Relaxed structures from a DFT study of F on C's site at the Si core of the basal 30° Shockley partial in SiC (P63mc)

They can include metastable forms and reference structures, such as a clean host or a free molecule. Learned potentials proposed many of the starting structures, and made any amorphous part.

The defect in the dipole's cell (C447FSi448, charge +2, net moment 1 μB), relaxed in r2SCAN:
896
Lattice="19.1785 -20.1684 -0.681 18.2296 20.1684 0.7312 0 0 12.3107" pbc="T T T"
C 20.75 -0.308 0.039
Si 17.152 0.313 0.041
Si 20.833 -2.198 0.15
C 15.403 -0.329 0.094
Si 11.87 0.265 0.05
C 17.265 -17.958 0.186
Si 20.834 -17.334 0.193
C 20.885 -15.444 0.247
Si 19.108 -4.728 0.238
C 19.068 -2.83 0.17
C 24.442 -2.797 0.199
Si 15.495 -2.218 0.199
Si 26.201 -2.134 0.201
C 15.55 -15.434 0.278
Si 19.113 -14.81 0.256
C 19.14 -12.914 0.289
C 24.502 -12.93 0.316
Si 15.586 -12.285 0.321
Si 20.925 -12.293 0.292
C 15.592 -10.402 0.324
C 20.931 -10.4 0.306
Si 17.369 -9.772 0.304
Si 22.713 -9.771 0.329
C 17.363 -7.878 0.29
C 22.706 -7.866 0.326
Si 15.582 -7.259 0.302
Si 20.918 -7.247 0.293
C 15.565 -5.374 0.276
C 20.902 -5.35 0.255
Si 13.783 -4.754 0.314
Si 24.474 -4.704 0.29
C 13.747 -2.861 0.28
Si 10.25 -2.317 0.339
C 13.804 -12.901 0.358
C 10.257 -10.386 0.424
C 26.288 -10.408 0.39
Si 12.037 -9.769 0.373
C 12.033 -7.889 0.356
Si 10.253 -7.28 0.417
Si 26.286 -7.226 0.401
C 10.25 -5.411 0.422
C 26.281 -5.3 0.373
Si 28.071 -9.778 0.455
C 28.066 -7.859 0.482
Si 8.479 -4.782 0.495
Si 29.891 -4.703 0.544
C 8.487 -2.905 0.536
C 31.665 -5.348 0.598
C 29.915 -2.795 0.606
Si 4.997 -2.221 0.65
Si 8.666 0.247 0.593
C 3.217 -2.844 0.664
Si 31.743 -2.194 0.688
C 5.071 -0.328 0.748
C 31.851 -0.296 0.827
Si 3.323 0.311 0.776
Si 35.417 0.321 0.833
Si 30.125 0.365 0.879
C 3.422 2.201 0.872
Si 7.05 2.785 0.939
C 8.848 2.114 0.991
C 30.201 2.25 1.005
Si 33.741 2.848 0.953
C 7.09 4.683 0.997
Si 5.303 5.333 0.965
Si 7.112 7.853 1.044
Si 28.499 2.992 1.111
C 28.485 4.833 1.149
Si 10.699 5.293 1.124
Si 32.02 5.381 1.06
C 10.691 7.209 1.127
Si 26.706 5.435 1.231
C 26.707 7.304 1.228
Si 12.473 7.849 1.209
Si 28.487 7.915 1.167
C 12.464 9.752 1.219
Si 24.925 10.406 1.225
C 24.928 12.284 1.222
Si 12.471 12.919 1.249
Si 25.206 0.5 1.291
C 25 2.341 1.257
C 12.5 4.682 1.261
C 23.179 4.773 1.317
Si 16.078 5.35 1.33
Si 21.398 5.386 1.341
C 16.054 7.246 1.285
C 21.382 7.272 1.308
Si 17.827 7.878 1.305
Si 23.151 7.907 1.282
C 17.818 9.766 1.293
C 23.149 9.781 1.264
Si 14.248 10.388 1.263
Si 19.595 10.402 1.292
C 14.25 12.291 1.283
C 19.602 12.294 1.299
Si 17.826 12.916 1.308
Si 23.157 12.913 1.268
C 17.849 14.805 1.338
C 23.172 14.794 1.3
Si 16.079 15.437 1.338
Si 21.408 15.433 1.336
C 14.345 2.189 1.426
C 19.715 2.216 1.431
Si 12.525 2.784 1.357
Si 17.919 2.839 1.431
Si 23.212 2.9 1.356
C 17.869 4.726 1.361
C 16.125 17.334 1.398
Si 17.92 17.963 1.415
Si 19.821 0.324 1.548
C 17.995 19.859 1.492
C 18.076 -0.32 1.584
C 23.491 -0.274 1.579
Si 14.455 0.299 1.605
C 19.927 -17.96 1.717
Si 18.166 -17.328 1.734
C 16.402 -2.844 1.738
C 21.764 -2.809 1.713
Si 18.157 -2.209 1.694
Si 23.54 -2.177 1.709
C 12.667 -0.351 1.698
C 18.213 -15.44 1.789
Si 16.448 -14.803 1.817
Si 21.792 -14.818 1.796
C 21.818 -12.918 1.829
Si 18.252 -12.29 1.833
C 18.26 -10.402 1.841
Si 20.038 -9.771 1.842
C 14.695 -7.879 1.849
C 20.031 -7.873 1.831
Si 18.247 -7.253 1.822
C 18.229 -5.363 1.787
C 23.583 -5.345 1.829
Si 16.443 -4.738 1.797
Si 21.787 -4.718 1.787
Si 12.83 -2.233 1.81
C 16.47 -12.912 1.851
Si 12.925 -12.27 1.908
Si 23.606 -12.3 1.853
C 12.927 -10.396 1.904
C 23.609 -10.4 1.874
Si 14.703 -9.769 1.866
Si 25.393 -9.772 1.92
C 25.388 -7.854 1.93
Si 12.913 -7.263 1.884
Si 23.595 -7.247 1.868
C 12.896 -5.377 1.869
Si 11.114 -4.755 1.944
Si 27.186 -4.685 1.915
C 27.167 -2.682 1.872
Si 9.364 -9.768 1.972
C 9.362 -7.895 1.961
Si 7.588 -7.271 2.021
Si 28.964 -7.235 2.038
C 7.597 -5.398 2.045
C 11.069 -2.83 1.952
C 28.967 -5.314 2.055
Si 5.837 -4.747 2.104
Si 7.665 -2.258 2.117
Si 29.022 -2.153 2.141
Si 32.578 -4.724 2.159
C 5.875 -2.855 2.163
C 32.619 -2.824 2.223
Si 2.346 -2.208 2.214
C 7.826 -0.367 2.196
Si 27.546 0.647 2.184
Si 34.426 -2.202 2.262
C 2.415 -0.314 2.292
Si 0.664 0.318 2.313
Si 6.024 0.286 2.277
C 29.148 -0.262 2.401
C 34.504 -0.305 2.358
Si 32.749 0.333 2.39
C 6.124 2.173 2.445
Si 4.343 2.817 2.429
C 32.838 2.22 2.485
C 4.393 4.711 2.487
Si 9.781 2.725 2.621
Si 31.095 2.87 2.554
C 9.793 4.643 2.627
C 31.121 4.752 2.604
Si 8.001 5.304 2.561
C 8.009 7.218 2.588
C 27.609 2.39 2.685
Si 29.371 5.427 2.685
C 29.374 7.298 2.696
Si 9.793 7.843 2.656
C 9.787 9.751 2.683
Si 11.569 10.387 2.748
Si 25.844 2.938 2.799
C 25.819 4.797 2.796
Si 13.396 5.327 2.802
Si 24.047 5.411 2.842
C 13.377 7.229 2.762
C 24.042 7.288 2.819
Si 15.155 7.865 2.812
Si 20.492 7.889 2.846
Si 25.815 7.914 2.774
C 15.144 9.759 2.808
C 20.486 9.772 2.83
C 25.815 9.782 2.756
Si 16.925 10.395 2.829
Si 22.26 10.408 2.808
C 11.567 12.301 2.774
C 16.929 12.292 2.842
C 22.266 12.293 2.81
Si 15.151 12.914 2.831
Si 20.494 12.917 2.838
C 11.609 2.135 2.899
C 22.371 2.233 2.921
C 15.194 4.713 2.87
C 20.532 4.737 2.893
Si 18.744 5.364 2.892
C 18.722 7.256 2.851
C 15.172 14.809 2.861
C 20.514 14.803 2.869
Si 18.747 15.436 2.886
C 18.79 17.33 2.943
C 17.044 2.206 2.979
Si 15.241 2.824 2.953
Si 20.577 2.853 2.953
C 15.411 -0.334 3.136
C 20.736 -0.309 3.1
Si 17.155 0.312 3.094
Si 22.482 0.347 3.052
C 19.063 -2.832 3.247
Si 20.825 -2.199 3.225
C 17.264 -17.957 3.261
Si 20.835 -17.334 3.268
C 20.886 -15.444 3.324
Si 19.114 -14.81 3.333
C 15.566 -5.375 3.35
C 20.9 -5.355 3.329
Si 19.106 -4.73 3.315
C 13.747 -2.866 3.335
C 24.442 -2.827 3.304
Si 15.495 -2.222 3.263
Si 11.794 0.255 3.298
C 15.55 -15.434 3.354
C 13.805 -12.902 3.435
C 19.14 -12.915 3.367
C 24.499 -12.927 3.394
Si 15.586 -12.285 3.397
Si 20.925 -12.294 3.369
C 15.592 -10.403 3.399
C 20.931 -10.401 3.383
Si 12.037 -9.769 3.449
Si 17.369 -9.772 3.38
Si 22.712 -9.773 3.407
C 12.033 -7.89 3.433
C 17.363 -7.879 3.365
C 22.706 -7.868 3.404
Si 15.583 -7.26 3.378
Si 20.917 -7.251 3.369
Si 13.784 -4.756 3.386
Si 24.456 -4.742 3.377
Si 26.242 -2.435 3.432
C 10.256 -10.386 3.501
C 26.288 -10.409 3.468
Si 28.072 -9.78 3.533
Si 10.253 -7.282 3.485
Si 26.285 -7.236 3.48
C 10.248 -5.413 3.492
C 26.281 -5.305 3.459
C 28.068 -7.861 3.56
Si 8.476 -4.788 3.584
Si 29.889 -4.704 3.627
C 8.475 -2.915 3.647
Si 10.23 -2.315 3.599
F 26.021 -0.659 3.639
C 31.664 -5.348 3.675
C 3.217 -2.844 3.736
C 29.913 -2.791 3.686
Si 4.998 -2.221 3.719
Si 31.738 -2.186 3.766
C 5.08 -0.327 3.792
Si 3.327 0.311 3.833
Si 8.594 0.262 3.842
C 31.812 -0.289 3.906
Si 35.416 0.322 3.907
C 3.425 2.201 3.947
Si 30.054 0.369 3.979
Si 7.036 2.8 4.024
Si 33.739 2.849 4.028
Si 5.299 5.338 4.043
C 8.813 2.137 4.087
C 30.192 2.244 4.091
C 7.082 4.693 4.077
Si 32.02 5.38 4.137
Si 7.111 7.852 4.122
C 10.22 -0.506 4.162
Si 28.478 2.94 4.217
C 28.48 4.805 4.233
Si 10.701 5.293 4.198
C 10.692 7.208 4.203
Si 28.486 7.915 4.244
C 12.505 4.687 4.332
Si 26.71 5.426 4.312
C 26.708 7.298 4.304
Si 12.474 7.848 4.285
C 12.465 9.751 4.295
C 23.149 9.78 4.342
Si 14.248 10.388 4.34
Si 24.925 10.407 4.302
C 24.928 12.285 4.298
Si 12.471 12.919 4.328
Si 23.157 12.913 4.344
C 25.015 2.193 4.369
Si 12.538 2.795 4.428
Si 23.216 2.861 4.442
C 17.868 4.724 4.438
C 23.19 4.743 4.397
Si 16.076 5.348 4.408
Si 21.403 5.374 4.42
C 16.053 7.245 4.363
C 21.387 7.263 4.387
Si 17.827 7.877 4.383
Si 23.152 7.904 4.36
C 17.817 9.766 4.37
Si 19.595 10.401 4.37
C 14.25 12.292 4.36
C 19.601 12.294 4.377
Si 17.826 12.916 4.386
C 17.849 14.805 4.416
C 23.173 14.794 4.373
Si 16.079 15.437 4.414
Si 21.409 15.433 4.411
C 14.361 2.191 4.498
C 19.712 2.215 4.508
Si 17.916 2.836 4.508
C 16.125 17.334 4.472
Si 17.92 17.964 4.491
C 23.339 -0.322 4.629
Si 19.806 0.321 4.62
C 17.994 19.859 4.569
C 18.054 -0.321 4.66
Si 14.54 0.298 4.667
C 19.93 -17.961 4.793
Si 18.167 -17.33 4.809
C 16.389 -2.842 4.815
C 21.73 -2.833 4.79
Si 18.147 -2.21 4.771
Si 23.488 -2.218 4.807
C 12.851 -0.366 4.754
Si 24.994 0.364 4.751
C 18.214 -15.44 4.866
Si 16.448 -14.803 4.894
Si 21.789 -14.815 4.875
C 16.469 -12.911 4.928
C 21.816 -12.917 4.907
Si 18.252 -12.29 4.91
Si 23.605 -12.301 4.932
C 18.259 -10.402 4.919
Si 14.708 -9.774 4.943
Si 20.038 -9.772 4.92
C 14.706 -7.892 4.926
C 20.03 -7.873 4.909
Si 18.245 -7.254 4.899
C 12.93 -5.417 4.946
C 18.225 -5.364 4.864
C 23.576 -5.352 4.916
Si 16.437 -4.737 4.875
Si 21.774 -4.733 4.868
Si 12.876 -2.26 4.884
Si 12.926 -12.268 4.984
C 12.928 -10.394 4.981
C 23.609 -10.402 4.953
Si 9.365 -9.764 5.049
Si 25.393 -9.774 4.999
C 9.364 -7.887 5.039
C 25.387 -7.857 5.009
Si 12.931 -7.283 4.961
Si 23.593 -7.252 4.951
Si 11.155 -4.835 5.018
Si 27.201 -4.726 5.035
C 11.17 -3.007 5.021
C 27.206 -2.805 4.982
Si 7.587 -7.273 5.099
Si 28.973 -7.247 5.119
C 7.59 -5.403 5.125
C 28.982 -5.339 5.138
Si 5.828 -4.753 5.183
Si 32.581 -4.726 5.235
C 5.842 -2.868 5.242
Si 7.602 -2.25 5.199
Si 29.031 -2.164 5.236
C 32.626 -2.826 5.294
Si 2.353 -2.208 5.291
Si 34.429 -2.202 5.336
C 7.614 -0.357 5.296
C 2.433 -0.313 5.367
C 34.509 -0.306 5.426
Si 0.672 0.317 5.388
Si 5.928 0.302 5.368
C 29.137 -0.272 5.497
Si 32.757 0.333 5.452
C 6.1 2.187 5.525
Si 4.332 2.829 5.509
C 32.84 2.221 5.559
Si 31.096 2.869 5.626
C 4.387 4.718 5.566
Si 8.003 5.305 5.638
Si 9.8 2.737 5.689
C 9.798 4.65 5.704
C 31.123 4.753 5.679
C 8.009 7.218 5.666
Si 9.794 7.841 5.733
C 27.591 2.369 5.764
Si 29.374 5.429 5.752
C 13.375 7.227 5.841
C 29.377 7.3 5.769
Si 25.816 7.913 5.848
C 9.788 9.75 5.761
C 25.815 9.783 5.832
Si 11.572 10.383 5.826
C 10.246 -0.514 5.902
Si 25.846 2.929 5.897
C 25.818 4.789 5.864
Si 13.394 5.324 5.883
Si 24.048 5.405 5.921
C 18.723 7.255 5.928
C 24.042 7.284 5.895
Si 15.154 7.864 5.89
Si 20.493 7.887 5.923
C 15.143 9.758 5.885
C 20.486 9.771 5.906
Si 16.925 10.394 5.907
Si 22.261 10.408 5.885
C 11.572 12.293 5.853
C 16.93 12.291 5.919
C 22.267 12.294 5.887
Si 15.152 12.913 5.908
Si 20.494 12.918 5.916
C 15.174 14.807 5.938
C 20.516 14.804 5.946
C 11.641 2.153 5.958
C 22.364 2.222 6.008
Si 15.237 2.822 6.034
Si 20.574 2.85 6.033
C 15.192 4.712 5.95
C 20.531 4.735 5.972
Si 18.745 5.363 5.969
Si 18.748 15.437 5.964
C 18.794 17.331 6.02
C 25.947 -0.301 6.144
C 17.041 2.205 6.06
C 15.402 -0.33 6.247
C 20.699 -0.319 6.183
Si 11.871 0.265 6.205
Si 17.149 0.312 6.192
Si 22.427 0.332 6.158
Si 27.594 0.559 6.152
C 17.265 -17.958 6.338
Si 20.833 -17.334 6.347
C 19.052 -2.838 6.324
Si 20.809 -2.209 6.307
C 15.55 -15.434 6.431
C 20.885 -15.444 6.402
Si 19.113 -14.81 6.411
C 19.139 -12.915 6.444
Si 20.924 -12.294 6.448
C 17.363 -7.879 6.444
Si 20.915 -7.253 6.449
C 15.565 -5.374 6.431
C 20.895 -5.359 6.412
Si 19.101 -4.734 6.394
C 13.746 -2.862 6.434
C 24.43 -2.818 6.373
Si 15.494 -2.219 6.353
Si 26.203 -2.173 6.422
C 13.805 -12.901 6.512
C 24.501 -12.931 6.472
Si 15.586 -12.285 6.476
C 15.592 -10.402 6.479
C 20.931 -10.401 6.462
C 26.288 -10.41 6.546
Si 12.037 -9.769 6.528
Si 17.369 -9.772 6.459
Si 22.712 -9.773 6.486
C 12.034 -7.889 6.512
C 22.704 -7.87 6.486
Si 15.583 -7.259 6.456
C 26.276 -5.329 6.545
Si 13.783 -4.754 6.469
Si 24.469 -4.723 6.458
Si 10.251 -2.317 6.494
C 10.257 -10.387 6.578
Si 28.072 -9.781 6.612
C 28.068 -7.866 6.639
Si 10.253 -7.281 6.572
Si 26.283 -7.24 6.566
C 10.25 -5.411 6.577
Si 8.479 -4.782 6.651
Si 29.901 -4.713 6.707
C 8.487 -2.905 6.691
Si 8.667 0.247 6.748
C 31.674 -5.354 6.753
C 3.216 -2.844 6.819
C 29.939 -2.809 6.761
Si 4.997 -2.221 6.805
Si 31.757 -2.195 6.841
C 5.07 -0.327 6.903
Si 3.322 0.311 6.93
C 31.873 -0.299 6.977
Si 30.145 0.345 7.048
Si 35.416 0.322 6.981
C 3.422 2.201 7.027
C 8.848 2.114 7.146
Si 7.05 2.784 7.094
Si 33.741 2.848 7.103
Si 5.303 5.333 7.12
C 30.2 2.242 7.165
C 7.09 4.682 7.153
Si 32.021 5.381 7.213
Si 7.112 7.851 7.2
Si 28.488 2.982 7.282
C 28.49 4.831 7.305
Si 10.699 5.292 7.28
C 10.691 7.208 7.282
Si 28.488 7.913 7.319
C 12.5 4.682 7.416
Si 26.711 5.428 7.384
C 16.054 7.246 7.44
C 26.707 7.299 7.378
Si 12.474 7.848 7.364
Si 23.152 7.903 7.437
C 12.466 9.75 7.374
C 17.818 9.766 7.448
C 23.149 9.779 7.418
Si 14.25 10.386 7.418
Si 19.595 10.401 7.447
Si 24.925 10.406 7.379
C 14.253 12.289 7.438
C 24.928 12.284 7.376
Si 12.475 12.915 7.406
Si 23.157 12.913 7.423
C 24.998 2.252 7.464
Si 12.526 2.784 7.512
Si 23.219 2.873 7.529
C 17.868 4.726 7.516
C 23.182 4.754 7.475
Si 16.077 5.35 7.485
Si 21.401 5.378 7.499
C 21.384 7.266 7.464
Si 17.827 7.877 7.46
C 19.602 12.294 7.454
Si 17.826 12.915 7.463
C 17.849 14.805 7.493
C 23.172 14.794 7.455
Si 16.08 15.437 7.492
Si 21.408 15.433 7.491
C 16.126 17.334 7.549
C 14.346 2.189 7.581
C 19.71 2.215 7.587
Si 17.917 2.839 7.586
Si 17.92 17.963 7.568
C 17.995 19.859 7.643
C 18.06 -0.323 7.74
C 23.339 -0.302 7.71
Si 19.798 0.321 7.706
Si 25.062 0.358 7.651
Si 14.457 0.298 7.761
C 19.927 -17.961 7.871
Si 18.166 -17.329 7.887
C 18.213 -15.441 7.944
C 18.226 -5.366 7.944
Si 21.778 -4.727 7.945
C 16.396 -2.847 7.894
C 21.729 -2.828 7.867
Si 18.148 -2.212 7.851
Si 23.492 -2.192 7.873
C 12.669 -0.351 7.853
Si 16.447 -14.804 7.972
Si 21.792 -14.819 7.952
C 16.469 -12.913 8.006
C 21.817 -12.919 7.985
Si 18.252 -12.291 7.988
Si 23.605 -12.302 8.009
C 18.259 -10.402 7.997
C 23.608 -10.403 8.031
Si 14.704 -9.768 8.021
Si 20.038 -9.772 7.998
C 14.696 -7.878 8.004
C 20.03 -7.875 7.989
Si 12.914 -7.262 8.039
Si 18.246 -7.255 7.978
Si 23.595 -7.245 8.03
C 12.896 -5.377 8.024
C 23.58 -5.344 7.994
Si 16.44 -4.74 7.953
C 27.208 -2.736 8.003
Si 12.831 -2.233 7.966
Si 12.927 -12.267 8.062
C 12.928 -10.394 8.059
Si 9.364 -9.767 8.126
Si 25.392 -9.774 8.078
C 9.362 -7.895 8.116
C 25.385 -7.861 8.09
Si 11.114 -4.755 8.1
Si 27.194 -4.678 8.083
C 11.07 -2.83 8.108
Si 7.589 -7.271 8.176
Si 28.968 -7.239 8.195
C 7.597 -5.398 8.2
C 28.976 -5.327 8.213
Si 5.837 -4.747 8.26
Si 32.584 -4.728 8.315
C 5.875 -2.855 8.318
Si 7.665 -2.258 8.273
Si 29.056 -2.169 8.3
C 32.63 -2.827 8.378
Si 2.345 -2.208 8.369
Si 34.433 -2.202 8.416
C 7.825 -0.367 8.351
C 2.414 -0.314 8.446
Si 6.024 0.286 8.432
C 34.52 -0.307 8.51
Si 0.662 0.318 8.467
Si 32.771 0.331 8.54
Si 27.649 0.56 8.509
C 29.277 -0.297 8.593
C 6.124 2.173 8.6
C 32.846 2.22 8.637
Si 4.343 2.817 8.584
C 4.393 4.71 8.643
Si 31.103 2.87 8.701
Si 8.001 5.304 8.716
C 8.009 7.217 8.743
C 27.623 2.379 8.846
Si 9.781 2.724 8.777
C 9.793 4.643 8.783
C 31.126 4.754 8.756
Si 29.377 5.433 8.832
C 29.377 7.303 8.849
Si 9.794 7.842 8.812
C 9.788 9.75 8.84
C 25.83 4.801 8.942
C 13.377 7.229 8.918
Si 25.816 7.915 8.924
C 25.815 9.783 8.909
Si 11.571 10.385 8.904
C 11.57 12.295 8.93
Si 25.856 2.938 8.964
C 15.194 4.713 9.025
C 20.528 4.738 9.049
Si 13.396 5.327 8.957
Si 18.743 5.364 9.047
Si 24.053 5.408 8.995
C 18.721 7.256 9.006
C 24.043 7.287 8.973
Si 15.155 7.864 8.968
Si 20.491 7.889 9.001
C 15.144 9.758 8.963
C 20.485 9.773 8.984
Si 16.925 10.394 8.984
Si 22.26 10.408 8.962
C 16.931 12.291 8.997
C 22.266 12.293 8.965
Si 15.154 12.912 8.986
Si 20.494 12.917 8.993
C 15.177 14.807 9.017
C 20.514 14.803 9.024
Si 18.747 15.436 9.042
C 26.07 -0.247 9.146
C 11.61 2.135 9.054
C 17.043 2.206 9.136
C 22.357 2.231 9.086
Si 15.241 2.824 9.109
Si 20.573 2.853 9.111
C 18.789 17.33 9.098
Si 22.433 0.34 9.22
C 15.411 -0.334 9.295
C 20.7 -0.314 9.264
Si 17.154 0.311 9.255
C 17.267 -17.958 9.418
Si 20.835 -17.335 9.424
C 19.053 -2.835 9.405
C 24.452 -2.79 9.437
Si 15.495 -2.222 9.421
Si 20.811 -2.203 9.384
C 15.551 -15.434 9.51
C 20.886 -15.444 9.48
Si 19.113 -14.81 9.489
C 19.139 -12.915 9.522
C 24.499 -12.928 9.55
Si 20.925 -12.294 9.525
C 20.931 -10.401 9.54
Si 17.369 -9.772 9.536
C 17.363 -7.879 9.521
Si 15.583 -7.26 9.535
Si 20.916 -7.25 9.527
C 15.565 -5.375 9.507
C 20.897 -5.356 9.49
Si 13.784 -4.756 9.542
Si 19.103 -4.732 9.473
Si 24.479 -4.7 9.527
C 13.747 -2.866 9.492
Si 26.236 -2.127 9.46
Si 11.795 0.255 9.454
C 13.805 -12.9 9.59
Si 15.587 -12.285 9.552
C 15.592 -10.402 9.554
C 26.288 -10.41 9.624
Si 12.039 -9.768 9.604
Si 22.712 -9.772 9.564
C 12.034 -7.889 9.589
C 22.704 -7.867 9.563
Si 10.253 -7.282 9.64
Si 26.285 -7.226 9.636
C 10.249 -5.413 9.647
C 26.282 -5.308 9.608
C 10.258 -10.382 9.657
Si 28.071 -9.778 9.689
C 28.067 -7.862 9.715
Si 8.476 -4.787 9.74
C 31.672 -5.354 9.831
Si 29.898 -4.713 9.783
C 8.475 -2.915 9.802
C 29.937 -2.811 9.844
Si 10.23 -2.315 9.755
C 3.217 -2.843 9.891
Si 4.998 -2.221 9.874
Si 31.754 -2.192 9.923
C 5.079 -0.327 9.947
Si 3.326 0.311 9.988
Si 8.594 0.262 9.997
C 31.871 -0.295 10.071
Si 35.42 0.321 10.065
Si 30.138 0.36 10.117
C 3.425 2.2 10.102
C 8.813 2.137 10.242
C 30.213 2.245 10.244
Si 7.036 2.8 10.179
Si 33.743 2.848 10.183
C 7.082 4.692 10.232
Si 5.299 5.338 10.199
C 10.22 -0.506 10.317
Si 28.5 2.959 10.346
Si 32.022 5.382 10.29
Si 7.112 7.852 10.278
C 28.491 4.819 10.384
Si 10.701 5.293 10.354
C 10.692 7.208 10.359
Si 12.474 7.848 10.441
Si 28.489 7.92 10.397
C 25 2.272 10.521
C 12.505 4.687 10.488
C 23.183 4.761 10.55
Si 26.718 5.441 10.455
C 16.053 7.245 10.519
C 21.384 7.269 10.541
C 26.712 7.309 10.455
Si 17.827 7.878 10.538
Si 23.151 7.907 10.513
C 12.465 9.75 10.452
C 17.817 9.766 10.526
C 23.149 9.782 10.496
Si 14.249 10.386 10.496
Si 19.595 10.402 10.524
Si 24.926 10.407 10.456
C 14.253 12.289 10.516
C 19.602 12.294 10.532
C 24.929 12.286 10.453
Si 12.474 12.916 10.483
Si 17.826 12.915 10.541
Si 23.157 12.913 10.499
C 23.172 14.794 10.528
Si 25.101 0.384 10.608
Si 12.539 2.795 10.584
Si 23.221 2.881 10.594
C 17.867 4.725 10.594
Si 16.076 5.348 10.563
Si 21.401 5.382 10.574
C 17.85 14.805 10.572
Si 16.08 15.437 10.571
Si 21.408 15.433 10.566
C 16.126 17.333 10.63
Si 17.92 17.963 10.648
C 14.361 2.191 10.654
C 19.71 2.216 10.667
Si 17.915 2.837 10.665
C 17.997 19.858 10.727
C 18.057 -0.32 10.827
C 23.372 -0.287 10.755
Si 14.54 0.298 10.824
Si 19.81 0.324 10.788
C 19.93 -17.961 10.95
C 21.741 -2.82 10.938
Si 18.149 -2.209 10.931
Si 23.504 -2.177 10.93
C 12.852 -0.366 10.911
Si 18.167 -17.33 10.967
C 18.213 -15.441 11.022
Si 21.789 -14.814 11.03
C 18.225 -5.363 11.023
Si 16.437 -4.737 11.032
Si 21.784 -4.72 11.019
C 16.391 -2.841 10.974
Si 12.876 -2.26 11.04
Si 16.447 -14.804 11.051
C 16.469 -12.912 11.084
C 21.816 -12.916 11.063
Si 12.927 -12.267 11.14
Si 18.252 -12.29 11.066
Si 23.606 -12.3 11.087
C 12.929 -10.393 11.137
C 18.259 -10.402 11.075
C 23.61 -10.401 11.108
Si 14.708 -9.774 11.099
Si 20.038 -9.771 11.076
C 14.706 -7.892 11.082
C 20.03 -7.872 11.067
Si 12.931 -7.282 11.117
Si 18.245 -7.253 11.056
Si 23.597 -7.239 11.103
C 12.93 -5.416 11.102
C 23.585 -5.337 11.064
Si 27.193 -4.672 11.149
C 27.203 -2.737 11.076
Si 9.366 -9.763 11.205
Si 25.393 -9.77 11.154
C 9.365 -7.886 11.194
C 25.388 -7.852 11.164
Si 11.155 -4.835 11.174
C 11.17 -3.006 11.177
Si 7.588 -7.273 11.255
Si 28.967 -7.236 11.271
C 7.589 -5.402 11.28
C 28.973 -5.326 11.289
Si 5.827 -4.753 11.338
Si 32.581 -4.727 11.392
C 5.842 -2.868 11.398
Si 7.602 -2.25 11.354
Si 2.353 -2.209 11.447
Si 29.028 -2.166 11.363
C 32.626 -2.828 11.458
Si 34.431 -2.203 11.496
C 7.614 -0.357 11.451
C 2.433 -0.314 11.524
Si 0.672 0.317 11.546
Si 5.927 0.302 11.523
C 29.182 -0.267 11.613
C 34.518 -0.307 11.592
Si 32.772 0.333 11.616
C 6.1 2.187 11.68
C 32.847 2.221 11.718
Si 4.332 2.829 11.664
C 4.387 4.718 11.721
Si 9.8 2.738 11.844
Si 31.108 2.875 11.777
C 31.126 4.756 11.835
Si 8.003 5.305 11.793
C 8.009 7.218 11.821
C 27.597 2.388 11.896
C 9.798 4.65 11.86
Si 29.378 5.436 11.904
C 29.377 7.304 11.926
Si 9.794 7.842 11.889
C 9.788 9.751 11.917
Si 27.618 0.565 12.038
Si 25.839 2.98 12.008
C 25.829 4.827 12.01
Si 13.394 5.324 12.038
C 13.375 7.227 11.997
C 24.042 7.295 12.05
Si 15.154 7.864 12.046
Si 25.817 7.917 12.003
C 15.143 9.758 12.041
C 25.817 9.785 11.988
Si 11.57 10.386 11.981
Si 22.261 10.409 12.04
C 11.569 12.297 12.007
C 22.267 12.295 12.043
C 10.246 -0.514 12.057
C 25.99 -0.279 12.104
C 11.64 2.154 12.114
C 15.192 4.712 12.106
C 20.531 4.739 12.126
Si 18.745 5.364 12.124
Si 24.048 5.42 12.069
C 18.722 7.257 12.084
Si 20.491 7.891 12.078
C 20.486 9.774 12.062
Si 16.925 10.394 12.062
C 16.93 12.291 12.075
Si 15.152 12.913 12.064
Si 20.494 12.918 12.071
C 15.175 14.807 12.095
C 20.516 14.804 12.102
Si 18.748 15.437 12.12
C 17.041 2.206 12.218
C 22.369 2.237 12.159
Si 15.237 2.823 12.19
Si 20.577 2.853 12.187
C 18.794 17.331 12.177
Si 22.5 0.351 12.291
